Relaxed structures from a DFT study of Pd on Si's site in SiC (P63mc)

They can include metastable forms and reference structures, such as a clean host or a free molecule. Learned potentials proposed many of the starting structures, and made any amorphous part.

A periodic cell (C92PdSi91, charge -3, atomic moments summing to 0.7 μB), relaxed in r2SCAN:
184
Lattice="1.5389 7.9964 10.0772 10.7724 7.9964 0 -9.2335 10.6619 0" pbc="T T T"
Si -1.538 2.655 0.024
Si 1.536 2.66 0.038
Si -3.079 5.319 0.004
Si 0 5.311 0.011
Si 3.081 5.32 0.006
Si 6.157 5.333 0.009
Si -4.622 7.998 0.006
Si -1.542 7.986 0.01
Si 1.538 7.985 0.01
Si 4.62 7.998 0.005
Si 7.702 7.999 0.007
Si -6.166 10.67 0.01
Si -3.083 10.662 0.008
Si -0.004 10.657 0.005
Si 3.073 10.662 0.005
Si 6.16 10.665 0.007
Si -4.625 13.334 0.014
Si -1.539 13.328 0.006
Si 1.541 13.33 0.003
Si 4.62 13.326 0.007
Si 0.007 15.995 0.007
Si 3.072 16 0.009
Si 1.535 18.666 0.018
C 1.765 2.779 1.812
C 9.025 10.745 1.805
C 1.521 18.458 1.806
C 0.002 5.32 1.893
C 3.097 5.364 1.892
C -4.622 8.001 1.893
C -1.541 7.991 1.897
C 1.537 7.993 1.897
C 4.618 8.006 1.893
C 7.684 7.991 1.888
C -6.155 10.666 1.892
C -3.08 10.654 1.895
C -0.006 10.657 1.894
C 3.059 10.66 1.893
C 6.113 10.655 1.893
C -4.57 13.319 1.899
C -1.528 13.314 1.895
C 1.544 13.326 1.893
C 4.621 13.319 1.894
C 7.681 13.349 1.891
C -3.077 15.993 1.895
C -0.019 15.968 1.895
C 3.09 15.976 1.896
Si -1.549 4.409 2.512
Si 1.561 4.416 2.514
Si -3.088 7.108 2.52
Si -0.001 7.086 2.52
Si 3.088 7.112 2.52
Si 6.162 7.111 2.518
Si -4.634 9.779 2.519
Si -1.545 9.767 2.521
Si 1.53 9.768 2.521
Si 4.605 9.779 2.52
Si 7.7 9.777 2.515
Pd 10.777 9.787 2.481
Si -3.063 12.436 2.521
Si 0.006 12.438 2.519
Si 3.078 12.438 2.519
Si 6.161 12.426 2.517
Si -6.16 12.459 2.52
Si -4.617 15.097 2.516
Si -1.54 15.095 2.518
Si 1.536 15.113 2.518
Si 4.614 15.098 2.518
Si 0.01 17.782 2.516
Si 3.054 17.786 2.515
C 1.545 4.438 4.419
C -0.002 7.101 4.416
C 3.08 7.107 4.417
C -4.624 9.771 4.416
C -1.542 9.769 4.415
C 1.535 9.77 4.415
C 4.612 9.773 4.416
C 7.689 9.772 4.417
C -6.149 12.441 4.424
C -3.073 12.434 4.419
C 0.002 12.436 4.414
C 3.077 12.437 4.414
C 6.155 12.435 4.415
C 9.229 12.429 4.415
C -4.613 15.101 4.416
C -1.54 15.101 4.417
C 1.538 15.104 4.417
C 4.614 15.103 4.415
C 7.69 15.102 4.417
C -3.077 17.769 4.417
C 0 17.767 4.419
C 3.071 17.771 4.419
C 1.541 20.434 4.653
Si -0.001 5.309 5.029
Si -1.54 7.988 5.038
Si 1.538 7.989 5.04
Si 4.618 7.995 5.039
Si -3.086 10.658 5.036
Si -0.003 10.659 5.041
Si 3.076 10.658 5.042
Si 6.164 10.655 5.037
Si -4.622 13.322 5.04
Si -1.539 13.328 5.037
Si 1.54 13.329 5.039
Si 4.62 13.327 5.035
Si 7.701 13.316 5.037
Si -6.159 15.983 5.036
Si -3.079 15.992 5.038
Si 0 16.002 5.038
Si 3.074 16.003 5.037
Si 6.152 15.993 5.038
Si -1.529 18.664 5.035
Si 4.601 18.667 5.034
Si 9.255 10.638 5.052
Si 1.534 18.689 5.055
Si 3.056 21.306 5.052
C 1.539 7.993 6.924
C -3.085 10.657 6.919
C -0.004 10.661 6.923
C 3.077 10.662 6.923
C 6.157 10.661 6.925
C -4.61 13.327 6.934
C -1.537 13.329 6.92
C 1.539 13.325 6.925
C 4.617 13.33 6.919
C 7.691 13.328 6.93
C 10.769 13.321 6.921
C -6.146 15.991 6.924
C -3.076 15.993 6.93
C 0 15.986 6.934
C 3.076 15.987 6.933
C 6.152 15.994 6.929
C 9.231 15.989 6.923
C -4.614 18.659 6.926
C -1.539 18.657 6.933
C 4.613 18.658 6.932
C 1.537 18.63 6.966
C -0.023 21.335 6.965
C 3.104 21.337 6.966
Si -0.002 8.881 7.564
Si 3.079 8.884 7.568
Si 1.538 11.547 7.57
Si -1.549 11.552 7.554
Si 4.624 11.552 7.556
Si 7.69 11.552 7.578
Si -3.076 14.215 7.563
Si 0 14.211 7.563
Si 3.079 14.211 7.562
Si 6.155 14.216 7.561
Si 9.236 14.21 7.56
Si -7.694 16.868 7.553
Si -4.617 16.884 7.563
Si -1.537 16.882 7.562
Si 1.538 16.875 7.577
Si 4.612 16.883 7.561
Si 7.694 16.88 7.561
Si -3.077 19.549 7.563
Si 0.003 19.55 7.564
Si 6.151 19.546 7.561
Si 3.07 19.551 7.563
Si 1.539 22.205 7.563
Si 4.624 22.215 7.577
C 3.081 8.883 9.444
C 1.537 11.549 9.446
C -1.556 11.557 9.419
C 4.63 11.559 9.42
C 10.764 16.876 9.438
C 3.079 24.861 9.423
C -3.077 14.219 9.456
C 0 14.21 9.457
C 3.078 14.21 9.456
C 6.157 14.221 9.454
C 9.234 14.214 9.454
C -4.617 16.884 9.456
C -1.539 16.879 9.459
C 1.537 16.868 9.472
C 4.613 16.879 9.459
C 7.693 16.882 9.453
C -3.078 19.548 9.458
C -0.004 19.543 9.464
C 3.074 19.545 9.463
C 6.15 19.545 9.455
C -1.543 22.216 9.469
C 1.539 22.21 9.461
C 4.628 22.215 9.47

A periodic cell (C92PdSi91, charge -1, atomic moments summing to 1.9 μB), relaxed in r2SCAN:
184
Lattice="1.5389 7.9964 10.0772 10.7724 7.9964 0 -9.2335 10.6619 0" pbc="T T T"
Si -3.082 5.331 0.004
Si 0 5.324 0.007
Si 3.083 5.331 0.003
Si 6.159 5.333 0.005
Si -4.621 7.997 0.004
Si -1.542 7.991 0.008
Si 1.539 7.99 0.008
Si 4.619 7.998 0.004
Si 7.7 7.998 0.005
Si -6.16 10.664 0.007
Si -3.081 10.66 0.007
Si -0.003 10.656 0.007
Si 3.075 10.659 0.006
Si 6.153 10.663 0.003
Si -4.615 13.329 0.008
Si -1.539 13.324 0.007
Si 1.539 13.323 0.005
Si 4.617 13.325 0.006
Si 0.002 15.987 0.004
Si 3.077 15.989 0.006
C 1.708 2.763 1.822
C 9.065 10.758 1.821
C 1.538 18.462 1.823
C 0 5.332 1.892
C 3.095 5.356 1.891
C -4.622 8 1.892
C -1.541 7.995 1.895
C 1.54 7.995 1.895
C 4.62 8.004 1.892
C 7.694 7.993 1.891
C -6.156 10.662 1.893
C -3.08 10.656 1.895
C -0.003 10.657 1.896
C 3.067 10.659 1.894
C 6.128 10.662 1.891
C -4.587 13.326 1.895
C -1.534 13.317 1.895
C 1.541 13.32 1.894
C 4.618 13.319 1.893
C 7.679 13.352 1.891
C -3.074 15.994 1.892
C -0.013 15.964 1.893
C 3.09 15.966 1.894
Si -1.552 4.45 2.519
Si 1.553 4.452 2.52
Si -3.087 7.116 2.521
Si -0.001 7.102 2.521
Si 3.087 7.115 2.522
Si 6.16 7.111 2.521
Si -4.625 9.774 2.52
Si -1.543 9.769 2.523
Si 1.534 9.77 2.523
Si 4.608 9.776 2.522
Si 7.682 9.777 2.519
Pd 10.772 9.772 2.512
Si -6.142 12.444 2.522
Si -3.068 12.434 2.522
Si 0.003 12.435 2.523
Si 3.079 12.435 2.523
Si 6.157 12.436 2.521
Si -4.612 15.105 2.52
Si -1.542 15.092 2.522
Si 1.539 15.099 2.522
Si 4.62 15.094 2.521
Si -0.002 17.752 2.522
Si 3.079 17.754 2.523
C 1.542 4.442 4.417
C -0.001 7.106 4.415
C 3.079 7.108 4.416
C -4.619 9.772 4.415
C -1.54 9.771 4.417
C 1.537 9.771 4.417
C 4.614 9.773 4.417
C 7.692 9.773 4.417
C -6.154 12.439 4.42
C -3.076 12.436 4.417
C 0 12.436 4.419
C 3.077 12.436 4.418
C 6.155 12.437 4.417
C 9.228 12.438 4.416
C -4.616 15.102 4.416
C -1.541 15.101 4.417
C 1.538 15.101 4.42
C 4.617 15.101 4.417
C 7.692 15.105 4.417
C -3.079 17.769 4.417
C -0.001 17.764 4.42
C 3.076 17.765 4.421
C 1.539 20.433 4.614
Si -0.002 5.322 5.034
Si -1.539 7.993 5.04
Si 1.538 7.993 5.041
Si 4.617 7.996 5.04
Si -3.082 10.659 5.038
Si -0.001 10.659 5.043
Si 3.077 10.659 5.043
Si 6.16 10.658 5.038
Si -4.619 13.325 5.039
Si -1.54 13.328 5.039
Si 1.539 13.326 5.042
Si 4.618 13.327 5.038
Si 7.696 13.324 5.04
Si -6.156 15.989 5.037
Si -3.079 15.993 5.039
Si -0.001 15.993 5.041
Si 3.077 15.993 5.041
Si 6.154 15.993 5.04
Si -1.535 18.659 5.038
Si 4.61 18.66 5.038
Si 9.23 10.661 5.059
Si 1.538 18.653 5.061
Si 3.08 21.324 5.06
C 1.539 7.993 6.926
C -3.082 10.659 6.923
C -0.003 10.662 6.928
C 3.078 10.662 6.928
C 6.158 10.66 6.926
C -4.615 13.326 6.931
C -1.539 13.328 6.924
C 1.539 13.326 6.929
C 4.619 13.328 6.924
C 7.693 13.327 6.931
C 10.77 13.323 6.922
C -6.151 15.989 6.925
C -3.079 15.992 6.929
C -0.001 15.988 6.934
C 3.077 15.988 6.933
C 6.155 15.994 6.929
C 9.233 15.992 6.926
C -4.616 18.658 6.928
C -1.54 18.656 6.931
C 4.615 18.656 6.93
C 1.537 18.639 6.958
C -0.014 21.329 6.956
C 3.091 21.329 6.956
Si -0.001 8.882 7.563
Si 3.078 8.883 7.563
Si 1.539 11.55 7.564
Si -1.547 11.552 7.553
Si 4.624 11.552 7.552
Si 7.69 11.552 7.572
Si -3.078 14.215 7.56
Si -0.001 14.212 7.562
Si 3.08 14.212 7.561
Si 6.157 14.217 7.56
Si 9.236 14.214 7.559
Si -7.695 16.871 7.551
Si -4.619 16.882 7.56
Si -1.54 16.88 7.561
Si 1.538 16.872 7.574
Si 4.616 16.88 7.562
Si 7.696 16.881 7.56
Si -3.078 19.547 7.562
Si -0.002 19.544 7.567
Si 3.076 19.545 7.566
Si 6.154 19.545 7.56
Si 1.538 22.21 7.565
Si 4.622 22.213 7.571
C -1.557 11.559 9.431
C 4.634 11.559 9.431
C 10.771 16.88 9.45
C 3.079 24.857 9.431
C 3.079 8.883 9.451
C 1.538 11.551 9.451
C -3.082 14.217 9.454
C -0.001 14.213 9.456
C 3.079 14.212 9.456
C 6.16 14.219 9.454
C 9.236 14.215 9.454
C -4.618 16.882 9.455
C -1.54 16.879 9.457
C 1.538 16.872 9.466
C 4.615 16.878 9.457
C 7.695 16.882 9.454
C -3.078 19.547 9.457
C -0.002 19.542 9.463
C 3.075 19.541 9.462
C 6.149 19.545 9.455
C -1.538 22.215 9.464
C 1.538 22.206 9.46
C 4.62 22.209 9.462
Si -0.011 10.667 10.07
Si 3.089 10.667 10.07
Si 3.078 26.64 10.071

A periodic cell (C92PdSi91, charge +1, atomic moments summing to 0.6 μB), relaxed in r2SCAN:
184
Lattice="1.5389 7.9964 10.0772 10.7724 7.9964 0 -9.2335 10.6619 0" pbc="T T T"
Si 6.156 5.335 0.002
Si -4.614 7.997 0.001
Si -1.539 7.996 0.004
Si 1.541 7.997 0.003
Si 4.617 8 0
Si -3.077 10.662 0.003
Si 0.001 10.66 0.003
Si 3.079 10.662 0.001
Si -1.539 13.328 0.003
Si 1.541 13.328 0.002
Si 4.622 13.326 0
Si -0.002 15.993 0
C 1.683 2.752 1.779
C 9.131 10.724 1.837
C 1.536 18.534 1.847
C 0.003 5.338 1.886
C 3.094 5.345 1.882
C -4.614 7.996 1.89
C -1.539 7.997 1.892
C 1.541 7.999 1.89
C 4.619 7.999 1.889
C 7.693 7.995 1.891
C -6.152 10.66 1.889
C -3.076 10.662 1.89
C 0.001 10.662 1.89
C 3.079 10.664 1.888
C 6.149 10.667 1.887
C -4.599 13.334 1.885
C -1.535 13.328 1.89
C 1.541 13.327 1.889
C 4.618 13.329 1.889
C 7.69 13.332 1.886
C -3.075 15.995 1.891
C -0.001 15.984 1.889
C 3.079 15.985 1.886
Si -1.535 4.48 2.539
Si 1.55 4.476 2.518
Si -3.075 7.116 2.527
Si 0.003 7.118 2.521
Si 3.08 7.119 2.52
Si 6.149 7.106 2.524
Si -4.607 9.772 2.525
Si -1.537 9.775 2.522
Si 1.539 9.776 2.519
Si 4.609 9.772 2.523
Si 7.671 9.758 2.541
Pd 10.806 9.792 2.522
Si -6.122 12.432 2.521
Si -3.068 12.436 2.522
Si 0.002 12.438 2.52
Si 3.078 12.44 2.519
Si 6.154 12.441 2.525
Si -4.61 15.108 2.523
Si -1.545 15.099 2.525
Si 1.538 15.099 2.525
Si 4.626 15.101 2.525
Si -0.028 17.752 2.546
Si 3.108 17.752 2.544
C 1.537 4.439 4.41
C -0.001 7.106 4.415
C 3.079 7.107 4.413
C -4.62 9.775 4.417
C -1.54 9.773 4.415
C 1.538 9.773 4.412
C 4.614 9.773 4.413
C 7.684 9.771 4.422
C -6.159 12.438 4.412
C -3.079 12.438 4.415
C 0 12.438 4.413
C 3.078 12.44 4.412
C 6.154 12.439 4.415
C 9.229 12.438 4.423
C -4.616 15.104 4.415
C -1.541 15.1 4.417
C 1.538 15.103 4.416
C 4.617 15.105 4.415
C 7.692 15.105 4.418
C -3.078 17.769 4.416
C -0.008 17.758 4.428
C 3.075 17.765 4.426
C 1.502 20.409 4.586
Si -0.001 5.333 5.043
Si -1.54 7.997 5.039
Si 1.539 7.997 5.033
Si 4.617 7.996 5.038
Si -3.078 10.662 5.039
Si -0.001 10.662 5.033
Si 3.075 10.663 5.032
Si 6.146 10.663 5.04
Si -4.614 13.329 5.04
Si -1.539 13.324 5.038
Si 1.538 13.326 5.037
Si 4.614 13.33 5.037
Si 7.687 13.332 5.046
Si -6.152 15.994 5.038
Si -3.077 15.992 5.042
Si -0.004 15.98 5.048
Si 3.077 15.984 5.047
Si 6.154 15.994 5.043
Si 4.617 18.657 5.048
Si 9.197 10.669 5.073
Si 1.527 18.619 5.078
Si -1.545 18.654 5.053
Si 3.089 21.329 5.053
C 1.54 7.996 6.922
C -3.079 10.662 6.927
C 0 10.661 6.923
C 3.081 10.664 6.92
C 6.157 10.662 6.923
C -4.616 13.327 6.927
C -1.54 13.327 6.926
C 1.539 13.328 6.923
C 4.618 13.333 6.92
C 7.693 13.33 6.931
C 10.772 13.326 6.928
C -6.154 15.992 6.926
C -3.077 15.993 6.929
C -0.002 15.988 6.933
C 3.078 15.99 6.933
C 6.156 15.996 6.93
C 9.233 15.993 6.927
C -4.615 18.658 6.924
C -1.54 18.658 6.935
C 4.616 18.659 6.931
C 3.076 21.323 6.94
C 1.537 18.642 6.957
C -0.011 21.329 6.954
Si -0.001 8.884 7.546
Si 3.082 8.885 7.543
Si -1.54 11.551 7.546
Si 1.54 11.555 7.542
Si 4.624 11.558 7.537
Si -7.693 16.88 7.548
Si 7.685 11.557 7.569
Si -3.076 14.216 7.558
Si 0 14.212 7.558
Si 3.078 14.213 7.557
Si 6.155 14.221 7.558
Si 9.233 14.218 7.559
Si -4.614 16.882 7.557
Si -1.539 16.879 7.564
Si 1.538 16.866 7.574
Si 4.616 16.881 7.561
Si 7.695 16.883 7.558
Si -3.079 19.548 7.559
Si -0.003 19.543 7.571
Si 3.078 19.541 7.567
Si 6.156 19.547 7.559
Si 1.536 22.215 7.566
Si 4.623 22.214 7.562
C 3.086 8.887 9.44
C -1.545 11.555 9.445
C 1.544 11.557 9.437
C 4.639 11.565 9.419
C 10.773 16.881 9.446
C 3.08 24.87 9.447
C -3.076 14.217 9.454
C 0 14.215 9.454
C 3.079 14.216 9.453
C 6.16 14.222 9.452
C 9.236 14.218 9.455
C -4.615 16.882 9.453
C -1.538 16.882 9.457
C 1.539 16.877 9.463
C 4.618 16.883 9.455
C 7.697 16.883 9.454
C -3.077 19.549 9.454
C 0 19.547 9.461
C 3.079 19.548 9.458
C 6.157 19.548 9.454
C -1.537 22.217 9.46
C 1.54 22.213 9.458
C 4.62 22.212 9.455
Si 1.545 8.001 10.036
Si 0.009 10.666 10.031
Si 3.098 10.676 10.013
Si -1.537 13.331 10.073
Si 1.54 13.332 10.07
Si 4.623 13.333 10.067
Si 9.232 15.992 10.076
Si -4.612 18.657 10.072
Si 7.693 18.657 10.074
Si -3.073 21.327 10.07
Si 4.623 23.988 10.073

A periodic cell (C48PdSi47, charge +2), relaxed in HSE06:
96
Lattice="0 0 10.0772 9.2335 5.3309 0 0 10.6619 0" pbc="T T T"
Si 4.619 2.669 -0.001
Si 3.076 5.343 0
Si 6.149 5.334 -0.001
Si 7.69 13.334 -0.001
C 1.623 2.721 1.849
C 7.585 8.071 1.841
C 0.005 10.548 1.843
C 4.611 2.674 1.89
C 3.075 5.336 1.89
C 6.148 5.334 1.894
C 0.001 5.353 1.891
C 1.539 8.003 1.887
C 4.608 8.007 1.889
C 3.088 10.664 1.89
C 6.153 10.673 1.888
C 7.692 13.328 1.89
Si 4.607 4.446 2.533
Si 7.653 4.428 2.546
Si 1.53 4.496 2.547
Si 3.078 7.116 2.532
Si 6.113 7.09 2.544
Pd 9.219 7.111 2.497
Si 1.588 9.761 2.546
Si 4.626 9.774 2.529
Si 7.701 9.834 2.544
Si 3.115 12.416 2.547
Si 6.155 12.448 2.531
Si 9.232 12.46 2.53
C 3.087 1.782 4.423
C 4.615 4.45 4.421
C 7.689 4.444 4.424
C 1.541 4.459 4.423
C 0 7.118 4.42
C 3.079 7.114 4.418
C 6.146 7.114 4.423
C 1.547 9.774 4.423
C 4.619 9.781 4.418
C 7.692 9.793 4.421
C 6.154 12.448 4.417
C 0 1.785 4.519
Si 1.583 2.698 5.05
Si 1.542 7.994 5.05
Si 7.651 8.032 5.048
Si 0.002 10.62 5.05
Si 4.626 2.677 5.052
Si 0.001 5.348 5.053
Si 3.085 5.345 5.052
Si 6.149 5.335 5.053
Si 4.608 8.008 5.05
Si 3.087 10.665 5.053
Si 6.149 10.677 5.05
Si 7.693 13.325 5.051
C 0.001 0.008 6.932
C 1.54 2.674 6.931
C 4.62 2.673 6.935
C 0.001 5.345 6.932
C 3.079 5.341 6.935
C 6.153 5.337 6.933
C 1.541 8.002 6.933
C 4.615 8.004 6.933
C 7.696 8.006 6.93
C 3.083 10.667 6.932
C 6.156 10.672 6.933
C 7.694 13.334 6.934
Si 0.002 3.572 7.546
Si 7.688 6.224 7.547
Si 1.549 11.554 7.547
Si 3.088 3.567 7.556
Si 6.157 3.561 7.565
Si 1.542 6.228 7.565
Si 4.617 6.229 7.565
Si 0.002 8.882 7.555
Si 3.079 8.891 7.564
Si 6.147 8.899 7.553
Si 4.619 11.559 7.565
Si 7.695 11.559 7.565
C 1.546 0.894 9.444
C 0.001 3.571 9.444
C 7.69 6.226 9.446
C 3.084 3.565 9.458
C 6.155 3.561 9.461
C 1.541 6.229 9.46
C 4.617 6.227 9.461
C 0 8.886 9.454
C 3.079 8.893 9.459
C 6.148 8.897 9.453
C 4.618 11.558 9.459
C 7.695 11.559 9.459
Si 0.002 0.011 10.016
Si 1.533 2.671 10.016
Si 7.696 8.007 10.014
Si 0.001 5.349 10.075
Si 1.544 8.004 10.074
Si 4.613 8.001 10.076
Si 3.085 10.666 10.074
Si 6.157 10.675 10.075

A periodic cell (C48PdSi47, charge +1, net moment 1 μB), relaxed in HSE06:
96
Lattice="0 0 10.0772 9.2335 5.3309 0 0 10.6619 0" pbc="T T T"
C 1.684 2.755 1.784
C 7.593 8.044 1.847
C 0.004 5.34 1.881
C 3.086 5.344 1.877
C 6.147 5.322 1.887
C 1.539 7.996 1.883
C 4.611 7.995 1.885
C 3.087 10.657 1.883
C 6.157 10.659 1.882
C 4.629 13.323 1.877
C 7.691 13.315 1.886
C 9.219 15.873 1.86
Pd 0.033 1.793 2.501
Si 4.608 4.435 2.517
Si 1.547 4.473 2.511
Si 3.08 7.111 2.519
Si 6.128 7.083 2.535
Si 1.573 9.759 2.538
Si 4.624 9.764 2.518
Si 7.705 9.805 2.534
Si 3.107 12.428 2.512
Si 6.16 12.433 2.519
Si 9.231 12.445 2.519
Si 7.66 15.081 2.539
C 1.533 4.438 4.401
C 4.609 4.435 4.408
C 3.07 7.103 4.408
C 6.135 7.098 4.418
C 1.537 9.763 4.419
C 4.614 9.767 4.41
C 7.688 9.77 4.416
C 3.074 12.431 4.402
C 6.15 12.43 4.408
C 9.228 12.434 4.411
C 7.679 15.084 4.421
C 9.189 7.072 4.537
Si 1.55 2.668 5.025
Si 3.075 5.328 5.032
Si 6.144 5.319 5.042
Si 1.535 7.984 5.041
Si 4.602 7.993 5.041
Si 7.649 8 5.05
Si 3.079 10.656 5.038
Si 6.147 10.659 5.04
Si 9.231 10.66 5.037
Si 4.616 13.321 5.032
Si 7.687 13.309 5.043
Si 9.218 15.943 5.055
C 1.535 2.658 6.914
C 3.076 5.331 6.915
C 6.152 5.325 6.924
C 1.538 7.991 6.927
C 4.612 7.992 6.926
C 7.684 7.994 6.933
C 3.079 10.656 6.921
C 6.153 10.656 6.926
C 9.232 10.659 6.92
C 4.618 13.32 6.916
C 7.692 13.32 6.928
C 9.231 15.976 6.938
Si 3.087 3.556 7.533
Si 7.689 6.211 7.549
Si 9.231 8.886 7.539
Si 1.543 11.541 7.543
Si 1.539 6.215 7.553
Si 4.614 6.216 7.554
Si -0.001 8.868 7.559
Si 3.077 8.881 7.557
Si 6.146 8.884 7.556
Si 4.617 11.547 7.554
Si 7.693 11.545 7.555
Si 6.155 14.21 7.554
C 0.007 3.56 9.433
C 3.097 3.562 9.416
C 1.541 6.219 9.449
C 4.62 6.219 9.449
C 7.694 6.213 9.445
C 1.549 11.548 9.438
C 4.621 11.548 9.45
C 7.696 11.549 9.45
C 6.16 14.213 9.45
C 0.002 8.878 9.456
C 3.082 8.882 9.452
C 6.154 8.884 9.451
Si 0.005 0.006 10.037
Si 1.556 2.675 10.012
Si 7.706 7.993 10.029
Si 0.001 5.333 10.067
Si 3.081 5.33 10.063
Si 6.152 5.326 10.072
Si 1.544 7.995 10.071
Si 4.618 7.991 10.074
Si 3.083 10.657 10.069
Si 6.159 10.661 10.07
Si 4.619 13.326 10.064
Si 7.693 13.324 10.075

A periodic cell (C48PdSi47, net moment 2 μB), relaxed in HSE06:
96
Lattice="0 0 10.0772 9.2335 5.3309 0 0 10.6619 0" pbc="T T T"
Si 4.617 2.666 -0.001
Si 3.081 5.334 0
Si 3.075 10.664 0.001
Si 7.694 13.325 0.001
C 1.684 2.767 1.826
C 7.57 8.034 1.803
C 9.188 15.862 1.83
C 0.003 5.338 1.888
C 6.139 5.321 1.886
C 3.083 5.356 1.889
C 1.533 8.002 1.888
C 4.602 8.001 1.888
C 3.078 10.665 1.89
C 6.154 10.656 1.887
C 4.631 13.321 1.888
C 7.684 13.309 1.89
Pd 0 1.781 2.504
Si 4.604 4.437 2.519
Si 1.551 4.467 2.526
Si 3.075 7.119 2.52
Si 6.133 7.091 2.52
Si 1.542 9.777 2.53
Si 4.615 9.77 2.52
Si 7.703 9.779 2.52
Si 3.094 12.443 2.527
Si 6.158 12.429 2.52
Si 9.228 12.443 2.519
Si 7.662 15.084 2.529
C 1.543 4.447 4.418
C 4.613 4.44 4.413
C 0 7.107 4.413
C 3.078 7.109 4.412
C 6.154 7.105 4.412
C 1.538 9.77 4.418
C 4.617 9.771 4.414
C 7.697 9.768 4.411
C 3.083 12.439 4.419
C 6.156 12.433 4.412
C 7.689 15.095 4.419
C 0.013 1.765 4.593
Si 0.003 5.33 5.038
Si 3.08 5.334 5.04
Si 6.153 5.328 5.036
Si 1.54 7.993 5.038
Si 4.616 7.995 5.037
Si 3.079 10.662 5.038
Si 6.157 10.659 5.037
Si 4.621 13.325 5.038
Si 7.693 13.32 5.04
Si 1.555 2.672 5.057
Si 7.689 7.994 5.051
Si 9.231 15.975 5.059
C 1.556 2.673 6.945
C 0.001 5.332 6.924
C 3.081 5.336 6.925
C 6.154 5.328 6.922
C 1.541 7.993 6.925
C 4.616 7.997 6.923
C 7.687 8.001 6.939
C 0.001 10.642 6.945
C 3.078 10.661 6.926
C 6.154 10.664 6.923
C 4.621 13.326 6.924
C 7.693 13.323 6.926
Si 7.693 6.215 7.548
Si 1.541 0.889 7.558
Si 0.005 3.557 7.553
Si 3.092 3.562 7.56
Si 1.542 6.219 7.558
Si 4.619 6.221 7.557
Si 0.001 8.87 7.56
Si 3.078 8.884 7.558
Si 6.149 8.891 7.553
Si 7.695 11.548 7.558
Si 4.616 11.551 7.558
Si 6.157 14.214 7.558
C 0.003 3.561 9.444
C 3.095 3.565 9.44
C 7.685 6.214 9.437
C 0 8.872 9.445
C 6.144 8.893 9.436
C 1.541 0.89 9.452
C 1.542 6.221 9.455
C 4.618 6.224 9.452
C 3.078 8.886 9.453
C 7.694 11.55 9.453
C 4.617 11.551 9.454
C 6.158 14.214 9.453
Si 9.224 5.331 10.044
Si 7.691 7.995 10.03
Si 1.547 2.676 10.056
Si 0.001 5.331 10.075
Si 6.152 5.329 10.074
Si 1.538 7.999 10.075
Si 4.617 7.999 10.076
Si 6.155 10.661 10.074

A periodic cell (C48PdSi47, charge -1, net moment 3 μB), relaxed in HSE06:
96
Lattice="0 0 10.0772 9.2335 5.3309 0 0 10.6619 0" pbc="T T T"
Si 4.618 2.669 0.004
Si 3.082 5.329 0.004
Si 6.16 5.333 0.003
Si 1.536 7.992 0.004
Si 4.617 7.999 0.005
Si 3.074 10.662 0.002
Si 6.151 10.662 0.004
Si 9.232 10.658 0.002
Si 7.697 13.326 0.004
C 1.692 2.753 1.822
C 7.534 8.088 1.819
C -0.001 10.479 1.82
C 3.087 5.346 1.891
C 6.151 5.328 1.889
C 1.548 7.977 1.891
C 4.593 7.998 1.891
C 3.082 10.658 1.888
C 6.143 10.68 1.892
C 9.232 10.667 1.888
C 4.635 13.327 1.891
C 7.685 13.307 1.891
Si 3.084 1.78 2.516
Si 1.544 4.445 2.516
Si 4.613 4.441 2.516
Si 3.077 7.107 2.517
Si 6.145 7.112 2.515
Pd 9.229 7.106 2.507
Si 1.539 9.763 2.516
Si 4.616 9.772 2.515
Si 7.686 9.778 2.516
Si 6.155 12.439 2.517
Si 9.232 12.439 2.515
Si 7.693 15.094 2.516
C 1.54 4.444 4.414
C 4.614 4.441 4.414
C 0 7.109 4.413
C 3.079 7.106 4.412
C 6.152 7.11 4.415
C 1.541 9.766 4.414
C 4.618 9.773 4.413
C 7.69 9.778 4.414
C 3.08 12.439 4.414
C 6.154 12.44 4.412
C 7.694 15.1 4.415
C 9.232 7.107 4.596
Si 4.616 2.664 5.037
Si 0 5.329 5.032
Si 3.076 5.33 5.036
Si 6.158 5.332 5.03
Si 1.542 7.993 5.036
Si 4.616 7.996 5.035
Si 7.693 8 5.048
Si 0.003 10.658 5.048
Si 3.077 10.662 5.032
Si 6.155 10.665 5.036
Si 7.694 13.327 5.035
Si 1.541 2.666 5.051
C 1.554 2.674 6.945
C 3.082 5.333 6.924
C 6.158 5.332 6.921
C 1.542 7.989 6.924
C 4.613 7.996 6.923
C 7.678 8.007 6.942
C 0.001 10.642 6.942
C 3.077 10.66 6.923
C 6.152 10.667 6.924
C 9.232 10.662 6.923
C 4.621 13.328 6.924
C 7.693 13.324 6.923
Si 1.539 0.888 7.558
Si 0 3.553 7.558
Si 3.09 3.56 7.561
Si 6.159 3.556 7.558
Si 1.54 6.214 7.557
Si 4.62 6.221 7.558
Si 7.699 6.221 7.557
Si 0.002 8.87 7.559
Si 3.077 8.884 7.558
Si 6.145 8.893 7.56
Si 7.694 11.549 7.558
Si 4.614 11.553 7.558
C 0 3.559 9.447
C 3.095 3.563 9.439
C 7.692 6.218 9.447
C 0.002 8.864 9.436
C 6.139 8.896 9.437
C 1.544 11.547 9.448
C 1.542 6.216 9.453
C 4.619 6.223 9.453
C 3.076 8.882 9.453
C 7.692 11.55 9.453
C 4.616 11.554 9.453
C 6.16 14.216 9.453
Si 1.545 2.668 10.067
Si 7.685 8.001 10.065
Si 0 10.651 10.066
